Relaxed crystal structures

BeB2O3F2 (R3), relaxed in r2SCAN:
{"group": "R3", "cell": {"a": 4.336, "c": 12.196}, "sites": [["Be", "3a", 0, 0, 0.035], ["F", "3a", 0, 0, 0.1723], ["B", "3a", 0, 0, 0.2931], ["B", "3a", 0, 0, 0.6993], ["F", "3a", 0, 0, 0.8122], ["O", "9b", 0.3525, -0.0028, -0.0039]]}

BeBO2F (P21), relaxed in r2SCAN:
{"group": "P2_1", "cell": {"a": 4.729, "b": 4.295, "c": 4.929, "beta": 121.16}, "sites": [["Be", "2a", 0.3585, 0.434, 0.3286], ["B", "2a", 0.6177, 0.4445, 0.9542], ["F", "2a", 0.9752, 0.4977, 0.2165], ["O", "2a", 0.5767, 0.5757, 0.6747], ["O", "2a", 0.4322, 0.6074, 0.0738]]}

BeB3O5F (P21), relaxed in r2SCAN:
{"group": "P2_1", "cell": {"a": 7.947, "b": 4.222, "c": 4.744, "beta": 90.09}, "sites": [["Be", "2a", 0.1809, 0.434, 0.1417], ["B", "2a", 0.8064, 0.4325, 0.1624], ["B", "2a", 0.3365, 0.449, 0.6423], ["B", "2a", 0.6607, 0.4301, 0.6683], ["F", "2a", 0.988, 0.503, 0.2351], ["O", "2a", 0.4977, 0.5033, 0.742], ["O", "2a", 0.2986, 0.595, 0.368], ["O", "2a", 0.7114, 0.5963, 0.385], ["O", "2a", 0.2118, 0.5957, 0.8408], ["O", "2a", 0.7817, 0.5655, 0.885]]}

BeB3O5F (Pc), relaxed in r2SCAN:
{"group": "Pn", "cell": {"a": 9.009, "b": 4.557, "c": 4.695, "beta": 116.04}, "sites": [["Be", "2a", 0.172, 0.1339, 0.434], ["B", "2a", 0.8247, 0.3666, 0.261], ["B", "2a", 0.1716, 0.8337, 0.948], ["B", "2a", 0.8534, 0.6726, 0.7847], ["F", "2a", 0.9891, 0.2415, 0.3443], ["O", "2a", 0.0181, 0.7426, 0.9049], ["O", "2a", 0.2994, 0.4058, 0.5433], ["O", "2a", 0.2039, 0.8705, 0.6657], ["O", "2a", 0.3042, 0.5687, 0.0488], ["O", "2a", 0.2302, 0.0761, 0.1648]]}

BeB3O5F (Pc), relaxed in r2SCAN:
{"group": "Pn", "cell": {"a": 7.901, "b": 4.729, "c": 4.223, "beta": 90.41}, "sites": [["Be", "2a", 0.172, 0.8883, 0.434], ["B", "2a", 0.8079, 0.9099, 0.4357], ["B", "2a", 0.1594, 0.5812, 0.9297], ["B", "2a", 0.8282, 0.6031, 0.952], ["F", "2a", 0.9842, -0.0102, 0.5167], ["O", "2a", -0.0071, 0.5057, 0.9954], ["O", "2a", 0.2932, 0.1162, 0.5994], ["O", "2a", 0.2036, 0.5906, 0.5929], ["O", "2a", 0.2779, 0.3625, 0.0962], ["O", "2a", 0.2037, 0.8675, 0.066]]}
